Relaxed crystal structures

CdIn2S4 (I-4), relaxed in HSE06+D3:
{"group": "I-4", "cell": {"a": 5.614, "c": 10.986}, "sites": [["Cd", "2a", 0, 0, 0], ["In", "2b", 0, 0, 0.5], ["In", "2c", 0, 0.5, 0.25], ["S", "8g", 0.2715, 0.2391, 0.1359]]}

Cd3ZnS4 (I-42m), relaxed in HSE06+D3:
{"group": "I-42m", "cell": {"a": 5.698, "c": 11.361}, "sites": [["Zn", "2a", 0, 0, 0], ["Cd", "2b", 0, 0, 0.5], ["Cd", "4d", 0, 0.5, 0.25], ["S", "8i", 0.236, 0.236, 0.1188]]}

CdGa2S4 (P-4m2), relaxed in HSE06+D3:
{"group": "P-4m2", "cell": {"a": 3.724, "c": 11.216}, "sites": [["Cd", "1a", 0, 0, 0], ["Ga", "2f", 0.5, 0.5, 0.2801], ["S", "2g", 0, 0.5, 0.1464], ["S", "2g", 0, 0.5, 0.6141]]}

Cd2Ga2S5 (C2), relaxed in HSE06+D3:
{"group": "I2", "cell": {"a": 8.271, "b": 5.513, "c": 8.877, "beta": 86.12}, "sites": [["Ga", "4c", 0.3924, 0, 0.2027], ["Cd", "4c", 0.7871, -0.029, 0.3987], ["S", "4c", 0.1827, 0.216, 0.1196], ["S", "4c", 0.9287, 0.7362, 0.1916], ["S", "2b", 0.5, 0.7708, 0]]}

CdAl2S4 (I-4), relaxed in HSE06+D3:
{"group": "I-4", "cell": {"a": 5.517, "c": 10.026}, "sites": [["Cd", "2a", 0, 0, 0], ["Al", "2b", 0, 0, 0.5], ["Al", "2c", 0, 0.5, 0.25], ["S", "8g", 0.268, 0.2752, 0.1361]]}

CdGa2S4 (P-42m), relaxed in HSE06+D3:
{"group": "P-42m", "cell": {"a": 5.166, "c": 5.73}, "sites": [["Cd", "1a", 0, 0, 0], ["Ga", "2f", 0.5, 0, 0.5], ["S", "4n", 0.272, 0.272, 0.2629]]}
